Relaxed structures from a DFT study of a stack of Al2O3 on As-terminated GaAs(001)

They can include metastable forms and reference structures, such as a clean host or a free molecule. Learned potentials proposed many of the starting structures, and made any amorphous part.

A periodic cell (Al56As56Ga48H4O78), relaxed in r2SCAN:
242
Lattice="11.3358 0 0 0 11.3358 0 -0.0883 -0.3394 31.3893" pbc="T T T"
As 9.627 3.472 0.052
As 3.636 3.531 0.271
As 1.123 6.536 0.271
As 7.539 7.31 0.314
As 0.871 0.404 0.381
H 0.056 5.48 0.508
As 10.323 10.025 0.556
As 4.854 10.156 0.739
As 6.564 0.591 0.922
Ga 8.577 5.285 1.406
Ga 11.162 2.524 1.632
Ga 2.704 5.276 1.697
Ga 5.379 2.681 1.76
Ga 0.037 8.071 1.817
Ga 5.896 8.181 1.881
Ga 2.755 11.022 1.891
Ga 8.575 10.943 2.084
As 7.072 3.976 3.011
As 4.235 6.744 3.055
As 9.84 6.683 3.128
As 1.317 3.855 3.16
As 4.123 1.169 3.289
As 9.936 1.165 3.301
As 1.44 9.488 3.257
As 7.143 9.541 3.456
Ga 5.649 5.332 4.505
Ga 8.411 2.576 4.586
Ga 11.271 5.299 4.569
Ga 2.867 8.076 4.625
Ga 0.002 10.975 4.642
Ga 2.711 2.547 4.691
Ga 8.547 8.047 4.724
Ga 5.604 11.041 4.671
As 7.05 1.123 6.035
As 9.853 3.93 6.039
As 4.225 3.955 6.005
As 1.394 6.687 6.009
As 4.213 9.565 6.045
As 1.372 1.06 6.088
As 7.026 6.686 6.053
As 9.936 9.551 6.063
Ga 5.62 2.528 7.441
Ga 8.478 10.995 7.436
Ga 11.265 2.484 7.458
Ga 2.808 5.322 7.466
Ga 8.451 5.308 7.487
Ga 0.016 8.128 7.45
Ga 5.642 8.158 7.455
Ga 2.804 10.979 7.487
As 4.233 1.09 8.865
As 9.872 1.065 8.887
As 1.375 3.891 8.865
As 7.035 3.9 8.895
As 9.895 6.742 8.859
As 4.217 6.756 8.88
As 1.393 9.543 8.887
As 7.064 9.578 8.863
Ga 2.802 2.485 10.293
Ga 8.451 2.482 10.307
Ga 5.639 5.349 10.295
Ga 11.288 5.311 10.28
Ga 2.805 8.152 10.322
Ga 8.481 8.152 10.284
Ga 5.663 11.02 10.283
Ga 11.291 10.95 10.285
As 1.384 1.031 11.671
As 7.078 1.065 11.749
As 4.222 3.939 11.695
As 9.834 3.942 11.707
As 1.376 6.703 11.71
As 7.078 6.738 11.724
As 4.235 9.608 11.685
As 9.862 9.556 11.729
Ga 11.245 2.445 13.007
Ga 5.679 2.565 13.099
Ga 11.254 8.081 13.108
Ga 5.677 8.216 13.074
Ga 2.827 11.003 13.134
Ga 2.794 5.308 13.158
Ga 8.441 5.328 13.235
Ga 8.484 10.975 13.209
As 1.349 3.766 14.429
As 9.945 1.088 14.537
As 4.252 1.188 14.478
As 4.283 6.81 14.494
As 1.374 9.491 14.454
As 7.029 9.539 14.613
As 7.028 3.888 14.678
As 9.898 6.725 14.663
Ga 11.22 5.033 15.902
Ga 2.823 8.176 15.915
Ga 0.106 10.973 15.898
Ga 5.653 11.133 15.901
Ga 2.79 2.493 15.984
Ga 5.48 5.309 16.02
Ga 8.527 2.43 16.077
Ga 8.53 8.222 16.12
As 1.911 6.063 17.007
As 9.575 10.142 17.143
As 3.697 10.197 17.152
As 1.845 0.611 17.392
As 3.692 4.341 17.433
As 7.034 1.022 17.541
As 10.12 3.586 17.498
As 7.045 6.686 17.501
H 5.936 2.108 17.715
H 1.426 6.293 18.424
Al 8.698 5.21 18.586
Al 10.04 9.84 19.41
Al 4.244 10.26 19.5
O 9.739 6.113 19.686
Al 6.399 7.393 19.721
O 10.905 8.329 19.957
O 5.071 8.732 20.018
O 5.31 0.288 20.092
O 8.411 10.133 20.119
O 8.185 4.34 20.151
O 2.24 7.494 20.231
O 2.577 10.311 20.176
Al 7.27 0.127 20.282
O 2.727 1.988 20.262
Al 1.479 0.57 20.406
O 5.478 3.247 20.42
Al 1.195 9.074 20.392
O 0.063 10.653 20.411
O 5.132 6.256 20.451
O 8.256 1.603 20.56
Al 4.443 1.794 20.573
O 0.259 1.963 20.604
O 0.357 4.631 20.618
Al 3.946 7.551 20.706
Al 7.244 3.069 20.812
O 2.845 4.684 20.804
Al 1.549 5.912 20.777
O 7.75 7.745 20.79
Al 1.535 3.268 20.935
Al 9.889 4.758 20.92
Al 9.598 7.421 20.915
Al 4.595 4.697 21.132
Al 9.985 1.661 21.282
Al 7.877 9.239 21.858
O 9.697 3.27 22.066
O 9.611 8.904 22.149
O 7.207 10.921 22.115
O 9.743 6.056 22.169
O 1.069 9.055 22.169
O 1.773 0.617 22.281
O 4.399 1.699 22.345
O 3.77 7.715 22.441
Al 10.939 10.126 22.385
O 10.145 0.405 22.496
O 1.329 6.368 22.501
O 7.01 2.909 22.591
O 4.85 4.533 22.85
O 1.484 3.442 22.883
O 4.149 10.242 22.949
Al 3.406 0.388 23.019
Al 2.076 7.911 23.017
O 6.687 8.523 23.164
Al 4.945 8.807 23.266
Al 5.449 2.606 23.444
Al 8.571 3.064 23.417
Al 1.347 1.798 23.567
Al 7.515 0.225 23.747
Al 1.315 5.058 23.695
Al 9.54 5.937 23.893
O 8.639 1.55 24.232
O 11.212 10.336 24.189
O 6.015 0.939 24.365
O 8.497 4.512 24.367
Al 10.05 0.412 24.533
O 2.744 1.13 24.496
O 8.755 7.392 24.456
O -0.032 1.805 24.608
Al 4.605 5.06 24.585
O 11.105 5.37 24.642
O 2.762 5.607 24.584
O 8.659 10.415 24.559
O 2.064 8.482 24.674
Al 6.745 7.665 24.817
O 4.952 3.322 24.947
O 4.932 8.237 24.937
O 6.29 5.933 25.02
Al 9.12 8.889 25.339
Al 0.784 9.521 25.4
Al 7.506 4.894 25.838
Al 3.493 9.001 25.807
Al 5.617 0.366 25.999
O 4.255 10.595 25.95
Al 2.86 0.547 26.185
O 7.574 8.52 26.263
O 10.732 8.749 26.289
Al -0.015 1.989 26.388
Al 2.735 6.033 26.375
O 1.914 10.35 26.399
O 10.307 0.517 26.503
O 4.153 5.042 26.484
Al 10.827 5.121 26.475
O 8.998 5.625 26.609
Al 4.733 3.388 26.724
O 4.464 1.517 26.837
O 1.711 1.875 26.818
O 6.995 0.059 26.931
O 10.619 3.47 26.96
O 6.561 3.832 26.959
O 1.139 5.615 26.961
O 3.172 7.682 26.967
Al 7.711 8.402 27.99
Al 11.119 8.685 28.108
Al 10.332 0.318 28.274
O 3.763 3.155 28.422
Al 8.84 5.659 28.389
O 7.423 6.736 28.49
Al 6.946 0.137 28.648
Al 1.728 2.363 28.566
O 9.408 8.602 28.618
Al 4.447 1.399 28.747
O 11.205 1.775 28.727
Al 6.82 3.571 28.733
O 10.554 5.516 28.675
O 1.045 7.622 28.681
O 0.196 10.342 28.664
Al 2.966 7.709 28.761
O 8.49 4.021 28.875
Al 1.05 5.741 28.902
O 5.144 -0.238 28.994
O 6.241 1.931 28.99
O 8.806 0.013 29.115
O 2.664 0.891 29.067
Al 10.545 3.54 29.075
O 1.069 3.898 29.146
O 2.915 5.899 29.074
O 7.109 9.534 29.226
O 4.846 7.79 29.291
O 5.668 4.859 29.394
O 2.947 9.431 29.375
Al 3.91 4.491 29.632
Al 1.753 10.746 29.557
Al 6.109 6.569 29.742
Al 4.763 9.548 29.739
Al 8.801 9.727 29.96
H 6.854 0.417 30.854

A periodic cell (Al56As56Ga48H4O78), relaxed in HSE06:
242
Lattice="11.3358 0 0 0 11.3358 0 -0.0883 -0.3394 31.3893" pbc="T T T"
As 9.625 3.475 0.028
As 3.628 3.525 0.259
As 1.107 6.513 0.253
As 7.554 7.337 0.301
As 0.864 0.401 0.376
H 0.044 5.46 0.514
As 10.333 10.037 0.549
As 4.859 10.162 0.739
As 6.559 0.586 0.916
Ga 8.584 5.296 1.382
Ga 11.165 2.538 1.616
Ga 5.382 2.687 1.747
Ga 2.708 5.28 1.682
Ga 0.039 8.071 1.794
Ga 5.9 8.181 1.872
Ga 2.754 11.025 1.883
Ga 8.577 10.947 2.076
As 7.079 3.983 2.992
As 4.237 6.746 3.042
As 1.321 3.859 3.148
As 9.842 6.686 3.113
As 1.438 9.487 3.242
As 4.127 1.173 3.275
As 9.942 1.172 3.286
As 7.143 9.545 3.447
Ga 5.652 5.333 4.493
Ga 8.412 2.581 4.572
Ga 11.272 5.302 4.557
Ga 2.87 8.078 4.616
Ga 0.003 10.978 4.628
Ga 2.713 2.549 4.682
Ga 8.55 8.049 4.715
Ga 5.605 11.046 4.66
As 7.053 1.127 6.026
As 9.855 3.933 6.03
As 4.229 3.958 5.997
As 1.396 6.69 6.001
As 7.028 6.688 6.045
As 4.215 9.568 6.037
As 1.373 1.06 6.08
As 9.938 9.555 6.055
Ga 5.623 2.531 7.435
Ga 0.019 8.132 7.444
Ga 5.644 8.161 7.449
Ga 8.479 10.999 7.43
Ga 11.266 2.486 7.452
Ga 2.811 5.325 7.461
Ga 8.454 5.311 7.482
Ga 2.807 10.981 7.483
As 4.236 1.093 8.862
As 9.874 1.069 8.885
As 1.378 3.893 8.862
As 7.037 3.902 8.893
As 9.899 6.746 8.855
As 4.219 6.76 8.877
As 1.396 9.547 8.885
As 7.066 9.581 8.86
Ga 2.804 2.488 10.293
Ga 8.454 2.485 10.309
Ga 11.292 5.314 10.28
Ga 5.641 5.352 10.295
Ga 2.807 8.155 10.323
Ga 8.485 8.156 10.283
Ga 5.665 11.024 10.283
Ga 11.293 10.954 10.286
As 1.387 1.034 11.675
As 4.224 3.942 11.698
As 9.836 3.947 11.711
As 1.379 6.705 11.714
As 7.084 6.74 11.724
As 4.236 9.613 11.689
As 9.864 9.561 11.732
As 7.081 1.066 11.753
Ga 11.247 2.448 13.012
Ga 5.682 2.567 13.104
Ga 11.255 8.085 13.112
Ga 5.684 8.222 13.073
Ga 2.829 11.008 13.143
Ga 2.799 5.311 13.164
Ga 8.443 5.331 13.243
Ga 8.487 10.978 13.218
As 1.352 3.77 14.438
As 9.949 1.091 14.549
As 4.254 1.19 14.489
As 4.293 6.814 14.494
As 1.375 9.494 14.462
As 7.031 9.54 14.623
As 7.033 3.887 14.688
As 9.898 6.732 14.672
Ga 11.219 5.038 15.908
Ga 2.829 8.175 15.91
Ga 0.104 10.971 15.913
Ga 5.657 11.134 15.913
Ga 2.79 2.496 15.992
Ga 5.487 5.313 16.022
Ga 8.532 2.43 16.095
Ga 8.533 8.228 16.135
As 1.926 6.064 16.994
As 3.685 10.206 17.152
As 9.548 10.174 17.152
As 1.855 0.605 17.401
As 3.69 4.355 17.43
As 10.13 3.589 17.512
As 7.051 6.68 17.511
As 7.032 1.023 17.559
H 5.935 2.11 17.732
H 1.467 6.332 18.41
Al 8.703 5.206 18.597
Al 10.03 9.841 19.418
Al 4.231 10.255 19.5
O 9.736 6.111 19.702
Al 6.388 7.387 19.73
O 10.892 8.332 19.957
O 5.053 8.72 20.01
O 5.3 0.28 20.096
O 8.401 10.13 20.124
O 8.188 4.334 20.158
O 2.225 7.48 20.248
O 2.564 10.299 20.178
Al 7.267 0.127 20.282
O 2.724 1.982 20.274
Al 1.476 0.564 20.418
O 5.477 3.24 20.429
Al 1.18 9.068 20.402
O 0.057 10.649 20.423
O 5.121 6.251 20.462
O 8.257 1.599 20.567
Al 4.439 1.787 20.581
O 0.258 1.956 20.615
O 0.357 4.627 20.633
Al 3.934 7.546 20.71
Al 7.247 3.065 20.817
O 2.842 4.673 20.821
Al 1.55 5.899 20.807
O 7.739 7.745 20.795
Al 9.886 4.758 20.93
Al 9.587 7.421 20.923
Al 1.531 3.259 20.952
Al 4.592 4.689 21.141
Al 9.983 1.659 21.292
Al 7.87 9.241 21.857
O 9.691 3.267 22.069
O 9.601 8.902 22.147
O 7.205 10.921 22.116
O 9.738 6.055 22.18
O 1.056 9.046 22.175
O 1.775 0.616 22.288
O 4.4 1.695 22.351
O 3.766 7.72 22.444
Al 10.929 10.121 22.385
O 10.146 0.403 22.503
O 1.33 6.363 22.522
O 7.01 2.905 22.593
O 1.475 3.438 22.897
O 4.85 4.518 22.857
Al 3.406 0.389 23.026
Al 2.074 7.911 23.019
O 4.137 10.24 22.96
O 6.681 8.527 23.168
Al 4.941 8.81 23.272
Al 5.449 2.61 23.443
Al 8.567 3.061 23.417
Al 1.344 1.792 23.573
Al 7.518 0.227 23.745
Al 1.31 5.053 23.711
Al 9.537 5.931 23.905
O 8.641 1.548 24.23
O 11.203 10.326 24.19
O 6.019 0.935 24.363
O 8.488 4.509 24.366
Al 10.049 0.408 24.533
O 2.742 1.131 24.498
O 8.756 7.391 24.459
O -0.031 1.794 24.617
Al 4.605 5.051 24.591
O 2.763 5.595 24.59
O 8.659 10.418 24.56
O 11.099 5.362 24.655
O 2.062 8.48 24.673
Al 6.744 7.669 24.818
O 4.932 8.245 24.941
O 4.967 3.319 24.951
O 6.287 5.937 25.018
Al 9.121 8.891 25.334
Al 0.782 9.518 25.396
Al 7.498 4.894 25.833
Al 3.486 9.006 25.804
O 4.251 10.599 25.95
Al 5.613 0.368 25.995
Al 2.86 0.543 26.183
O 7.58 8.521 26.261
O 10.732 8.75 26.288
Al -0.014 1.978 26.396
Al 2.739 6.03 26.376
O 1.92 10.341 26.388
O 10.307 0.513 26.507
O 4.155 5.036 26.478
Al 10.827 5.116 26.493
O 8.992 5.611 26.601
Al 4.74 3.386 26.725
O 4.462 1.516 26.833
O 1.711 1.862 26.821
O 6.985 0.059 26.928
O 10.625 3.461 26.97
O 6.559 3.839 26.961
O 1.145 5.61 26.957
O 3.173 7.681 26.961
Al 7.721 8.403 27.986
Al 11.121 8.685 28.104
Al 10.334 0.312 28.275
O 3.778 3.155 28.415
Al 8.834 5.65 28.378
O 7.43 6.739 28.485
Al 6.944 0.132 28.641
Al 1.726 2.353 28.564
O 10.555 5.511 28.64
O 9.413 8.604 28.616
Al 4.453 1.4 28.739
O 11.212 1.767 28.724
Al 6.813 3.575 28.733
O 1.046 7.62 28.675
O 0.2 10.339 28.661
Al 2.965 7.71 28.754
O 8.479 4.026 28.878
Al 1.055 5.738 28.891
O 5.145 -0.237 28.997
O 6.242 1.931 28.984
O 8.806 0.012 29.109
O 2.669 0.892 29.067
Al 10.557 3.536 29.056
O 1.074 3.894 29.134
O 2.917 5.9 29.066
O 7.116 9.536 29.214
O 4.844 7.795 29.291
O 5.669 4.867 29.4
O 2.944 9.429 29.374
Al 3.911 4.492 29.625
Al 1.755 10.748 29.554
Al 6.114 6.579 29.737
Al 4.756 9.55 29.738
Al 8.802 9.727 29.953
H 6.847 0.416 30.849
